Relaxed structures from a DFT study of anatase TiO2 with 2 B for Ti and 1 O vacancy in 16 formula units; lowest arrangement found, stress-free

They can include metastable forms, forms that only their symmetry keeps from distorting, and reference structures, such as a clean host or a free molecule. Many lattices were held, and may come from another functional. Learned potentials proposed many of the starting structures, and made any amorphous part.

A crystal, started in the anatase structure (2 B, 31 O and 14 Ti atoms), loosely relaxed in PBEsol with the lattice free:
47
Lattice="7.5821 -0.0136 0.1323 -0.0135 7.573 -0.0034 0.1651 -0.0043 9.4131" pbc="T T T"
B 4.119 0.554 0.388
O 3.816 1.897 0.448
O 0.218 5.7 0.393
O 7.405 1.98 0.534
O 3.521 5.516 0.487
B 0.787 6.957 0.512
O 4.036 0.034 1.688
O 0.386 7.504 1.742
O 0.087 3.796 2.017
O 4.003 3.752 2.079
Ti 0.082 1.856 2.21
Ti 3.84 5.681 2.271
Ti 0.058 5.603 2.449
Ti 3.881 1.959 2.479
O 5.819 1.756 2.832
O 1.997 1.871 2.76
O 2.015 5.687 2.799
O 5.774 5.774 2.797
O 0.085 1.804 4.331
O 3.87 1.891 4.38
O 3.859 5.629 4.372
O 7.646 5.696 4.473
Ti 1.944 1.837 4.743
Ti 5.807 1.88 4.794
Ti 2.003 5.676 4.771
Ti 5.681 5.664 4.786
O 5.807 3.768 5.148
O 1.964 7.54 5.146
O 1.936 3.751 5.154
O 5.608 7.56 5.204
O 5.666 5.664 6.742
O 2.07 1.805 6.752
O 5.734 1.883 6.77
O 2.083 5.694 6.764
Ti 2.053 3.747 7.096
Ti 5.837 3.781 7.145
Ti 5.774 7.556 7.133
Ti 1.685 7.549 7.194
O 0.127 3.787 7.404
O 7.518 7.512 7.432
O 3.922 3.752 7.481
O 4.76 -0.009 8.659
O 2.009 3.631 9.03
O 1.836 7.491 9.049
O 5.817 3.906 9.094
Ti 3.9 3.807 9.429
Ti 7.696 3.723 9.518

A crystal, started in the anatase structure (2 B, 31 O and 14 Ti atoms), loosely relaxed in PBEsol with the lattice free:
47
Lattice="7.5191 -0.0238 -0.1621 -0.0237 7.5831 0.002 -0.2022 0.0024 9.4134" pbc="T T T"
Ti 3.785 0.006 0.014
Ti 0.021 3.817 0.017
O 3.711 1.944 0.237
O 0.137 1.913 0.363
O 0.021 5.71 0.455
O 4.155 5.652 0.51
B 4.467 5.096 1.741
O 7.444 -0.019 1.823
O 3.598 0.119 1.85
O 7.356 3.802 1.792
O 3.883 3.873 1.88
Ti 7.391 1.875 2.172
Ti 7.322 5.691 2.237
Ti 3.622 1.864 2.255
O 5.544 1.861 2.565
O 1.768 2.035 2.67
O 5.407 5.613 2.655
O 0.789 5.631 3.867
O 7.399 1.904 4.131
O 3.679 1.957 4.2
O 3.183 5.614 4.445
Ti 5.539 1.857 4.541
Ti 1.791 1.919 4.634
Ti 4.894 5.687 4.642
O 5.475 3.853 4.914
B 1.81 5.25 4.855
O 5.421 7.532 4.892
O 1.83 0.185 5.049
O 1.769 3.805 5.051
O 1.577 5.681 6.275
O 5.481 1.894 6.491
O 5.286 5.696 6.535
O 1.619 1.964 6.692
Ti 1.674 7.555 6.849
Ti 5.412 0.009 6.944
Ti 5.465 3.798 6.861
Ti 1.633 3.787 6.982
O 3.551 -0.004 7.342
O 3.557 3.82 7.325
O 7.304 3.878 7.271
O 7.315 7.515 7.273
O 5.472 0.069 8.878
O 5.48 3.723 8.859
O 1.712 3.976 8.979
O 1.723 7.43 8.991
Ti 3.575 3.741 9.216
Ti -0.098 0.012 9.376

A crystal, started in the anatase structure (2 B, 31 O and 14 Ti atoms), loosely relaxed in PBEsol with the lattice free:
47
Lattice="7.5085 0.0019 0.0409 0.0019 7.5967 0.0075 0.0511 0.0097 9.6928" pbc="T T T"
Ti 4.245 3.816 0.104
Ti 3.79 7.554 0.06
O 0.037 1.811 0.54
O 3.896 1.891 0.457
O 3.824 5.647 0.506
O 0.043 6.995 1.608
O 3.75 7.55 2.036
O 3.846 3.767 2.054
O 0.033 3.843 2.244
Ti 3.728 1.875 2.392
Ti 0.056 2.106 2.377
Ti 3.79 5.663 2.507
Ti 0.015 5.583 2.739
O 5.684 1.743 2.805
O 1.894 1.825 2.827
O 1.947 5.651 3.009
O 5.629 5.656 3.012
O 0.044 1.801 4.413
O 3.764 1.957 4.397
O 3.795 5.569 4.57
O 0.027 5.767 4.61
Ti 5.604 1.704 4.697
Ti 1.865 1.894 4.909
Ti 1.949 5.662 4.991
Ti 5.603 5.644 5.07
O 2.011 0.016 5.331
O 5.583 7.561 5.261
O 5.813 3.662 5.362
O 1.848 3.786 5.36
B 6.186 3.117 6.571
O 5.685 1.877 6.781
O 1.864 1.923 6.902
O 1.957 5.703 6.924
O 5.6 5.766 6.904
Ti 1.97 0.046 7.294
Ti 5.696 7.512 7.327
O 7.159 3.669 7.366
Ti 1.89 3.841 7.405
O 0.073 0.008 7.658
O 3.826 0.087 7.745
O 3.508 3.757 8.164
B 7.203 3.943 8.749
O 0.976 4.21 9.053
O 1.97 7.546 9.294
O 5.709 7.495 9.299
O 6.064 3.991 9.489
Ti 0.083 0.167 9.654

A crystal, started in the anatase structure (2 B, 31 O and 14 Ti atoms), loosely relaxed in PBEsol with the lattice free:
47
Lattice="7.5917 -0.0146 0.0231 -0.0145 7.4813 0.0904 0.0287 0.1123 9.5145" pbc="T T T"
O 7.587 1.706 0.319
O 3.702 1.885 0.378
O 3.777 5.633 0.398
O 7.365 5.659 0.823
O 3.937 0.022 1.92
B 6.836 5.078 1.947
O 3.806 3.77 1.992
O 7.321 3.734 2.079
Ti 3.719 1.881 2.346
Ti 3.694 5.645 2.481
O 1.977 1.849 2.761
O 5.724 2.057 2.792
O 5.867 5.553 2.764
O 1.931 5.694 2.81
B 6.907 2.704 2.952
O 7.515 2.35 4.137
O 3.881 5.786 4.332
O 3.805 1.879 4.381
Ti 1.869 1.989 4.6
O 0.007 5.594 4.68
Ti 1.825 5.714 4.658
Ti 5.808 5.684 4.792
Ti 5.589 1.946 4.851
O 1.785 0.128 5.073
O 5.826 0.102 5.137
O 2.024 3.827 5.14
O 5.567 3.824 5.231
O 1.806 1.957 6.697
O 5.753 1.94 6.77
O 1.983 5.699 6.751
O 5.627 5.686 6.806
Ti 1.925 3.831 7.092
Ti 1.914 7.558 7.12
Ti 5.658 3.83 7.205
Ti 5.632 7.527 7.223
O 3.789 0.165 7.465
O 3.782 3.75 7.581
O 7.593 3.802 7.583
O 7.586 7.443 7.614
O 5.67 7.571 9.15
O 5.702 3.838 9.164
O 1.864 3.908 9.162
O 1.884 7.485 9.165
Ti 0.046 3.591 9.446
Ti 0.015 7.538 9.426
Ti 3.797 0.131 9.483
Ti 3.786 3.907 9.552

A crystal, started in the anatase structure (Ti14B2O31), loosely relaxed in PBEsol with the lattice free:
{"group": "P2", "cell": {"a": 7.524, "b": 7.591, "c": 9.657, "beta": 90.92}, "sites": [["B", "2e", 0.4676, 0.1735, 0.8089], ["O", "1a", 0, 0.2518, 0], ["O", "2e", 0.1131, 0.753, 0.3362], ["O", "2e", 0.121, 0.2543, 0.335], ["O", "2e", 0.1225, 0.7625, 0.9193], ["O", "2e", 0.1251, 0.0107, 0.5832], ["O", "2e", 0.1301, 0.4948, 0.5822], ["O", "2e", 0.1337, 0.0016, 0.1748], ["O", "2e", 0.1342, 0.5072, 0.1726], ["O", "2e", 0.3646, 0.5186, 0.8278], ["O", "2e", 0.3714, 0.9982, 0.4181], ["O", "2e", 0.3735, 0.7569, 0.6639], ["O", "2e", 0.3746, 0.7525, 0.0812], ["O", "2e", 0.3759, 0.5058, 0.4166], ["O", "2e", 0.3922, 0.0098, 0.8278], ["O", "2e", 0.3972, 0.2416, 0.1138], ["O", "2e", 0.4038, 0.2441, 0.6828], ["Ti", "2e", 0.1219, 0.9997, 0.3716], ["Ti", "2e", 0.1274, 0.7532, 0.1256], ["Ti", "2e", 0.1298, 0.5061, 0.3793], ["Ti", "2e", 0.16, 0.2575, 0.1407], ["Ti", "2e", 0.3678, 0.9911, 0.6158], ["Ti", "2e", 0.3731, 0.7464, 0.876], ["Ti", "2e", 0.3772, 0.5026, 0.6366]]}

A crystal, started in the anatase structure (Ti14B2O31), relaxed in PBEsol with the lattice free:
{"group": "P-1", "cell": {"a": 7.518, "b": 7.592, "c": 9.659, "alpha": 89.43, "beta": 88.96, "gamma": 89.36}, "sites": [["B", "2i", 0.4675, 0.5812, 0.6932], ["O", "1g", 0, 0.5, 0.5], ["O", "2i", 0.1117, 0.0009, 0.1642], ["O", "2i", 0.1199, 0.499, 0.1649], ["O", "2i", 0.1223, 0.9865, 0.5805], ["O", "2i", 0.1265, 0.7435, 0.9235], ["O", "2i", 0.1299, 0.2582, 0.9117], ["O", "2i", 0.1325, 0.751, 0.3281], ["O", "2i", 0.1363, 0.2456, 0.3238], ["O", "2i", 0.3597, 0.2346, 0.6685], ["O", "2i", 0.3719, 0.2478, 0.0755], ["O", "2i", 0.3738, 0.7562, 0.0896], ["O", "2i", 0.3751, 0.9978, 0.4188], ["O", "2i", 0.3751, 0.9959, 0.8362], ["O", "2i", 0.3921, 0.7452, 0.6749], ["O", "2i", 0.3979, 0.4877, 0.3852], ["O", "2i", 0.4044, 0.5089, 0.819], ["Ti", "2i", 0.1181, 0.7547, 0.1287], ["Ti", "2i", 0.1277, 0.9984, 0.374], ["Ti", "2i", 0.1281, 0.2485, 0.1207], ["Ti", "2i", 0.16, 0.495, 0.3591], ["Ti", "2i", 0.3721, 0.0039, 0.6239], ["Ti", "2i", 0.3743, 0.2501, 0.8572], ["Ti", "2i", 0.3752, 0.7622, 0.8912]]}

A crystal, started in the anatase structure (Ti14B2O31), relaxed in r2SCAN+rVV10 with the lattice free:
{"group": "P-1", "cell": {"a": 7.524, "b": 7.595, "c": 9.621, "alpha": 89.42, "beta": 89.1, "gamma": 89.36}, "sites": [["B", "2i", 0.4664, 0.5806, 0.6915], ["O", "1g", 0, 0.5, 0.5], ["O", "2i", 0.1114, 0.0006, 0.1634], ["O", "2i", 0.1223, 0.4989, 0.1648], ["O", "2i", 0.1223, 0.9854, 0.581], ["O", "2i", 0.1263, 0.7428, 0.9227], ["O", "2i", 0.1298, 0.26, 0.9111], ["O", "2i", 0.1323, 0.7509, 0.3287], ["O", "2i", 0.1374, 0.2456, 0.3244], ["O", "2i", 0.3583, 0.2354, 0.6669], ["O", "2i", 0.3724, 0.2468, 0.0759], ["O", "2i", 0.3739, 0.9964, 0.8358], ["O", "2i", 0.374, 0.7566, 0.09], ["O", "2i", 0.3752, 0.9977, 0.4178], ["O", "2i", 0.3912, 0.7438, 0.6731], ["O", "2i", 0.3994, 0.4887, 0.3858], ["O", "2i", 0.4048, 0.5093, 0.8185], ["Ti", "2i", 0.1183, 0.7538, 0.1284], ["Ti", "2i", 0.1274, 0.998, 0.374], ["Ti", "2i", 0.1287, 0.2481, 0.1207], ["Ti", "2i", 0.1613, 0.4948, 0.3602], ["Ti", "2i", 0.372, 0.004, 0.6235], ["Ti", "2i", 0.3739, 0.2519, 0.8563], ["Ti", "2i", 0.375, 0.7627, 0.8906]]}

A crystal, started in the anatase structure (Ti14B2O31), relaxed in LDA with the lattice free:
{"group": "P-1", "cell": {"a": 7.465, "b": 7.525, "c": 9.555, "alpha": 89.39, "beta": 89.07, "gamma": 89.4}, "sites": [["B", "2i", 0.466, 0.5804, 0.6913], ["O", "1g", 0, 0.5, 0.5], ["O", "2i", 0.1114, 0.0014, 0.1638], ["O", "2i", 0.1208, 0.4994, 0.1644], ["O", "2i", 0.1223, 0.9861, 0.581], ["O", "2i", 0.1264, 0.7425, 0.9227], ["O", "2i", 0.1296, 0.2582, 0.9116], ["O", "2i", 0.1331, 0.751, 0.3288], ["O", "2i", 0.1378, 0.2461, 0.3245], ["O", "2i", 0.3596, 0.2364, 0.6674], ["O", "2i", 0.3725, 0.2487, 0.0755], ["O", "2i", 0.3738, 0.7565, 0.0901], ["O", "2i", 0.3752, 0.9979, 0.4181], ["O", "2i", 0.3753, 0.9962, 0.8358], ["O", "2i", 0.3915, 0.7454, 0.6736], ["O", "2i", 0.3994, 0.4891, 0.3869], ["O", "2i", 0.4043, 0.5089, 0.8187], ["Ti", "2i", 0.1184, 0.7546, 0.1284], ["Ti", "2i", 0.1276, 0.249, 0.1205], ["Ti", "2i", 0.1277, 0.9986, 0.3742], ["Ti", "2i", 0.1613, 0.4955, 0.3598], ["Ti", "2i", 0.372, 0.0045, 0.6236], ["Ti", "2i", 0.3744, 0.2507, 0.8573], ["Ti", "2i", 0.3756, 0.7615, 0.8906]]}
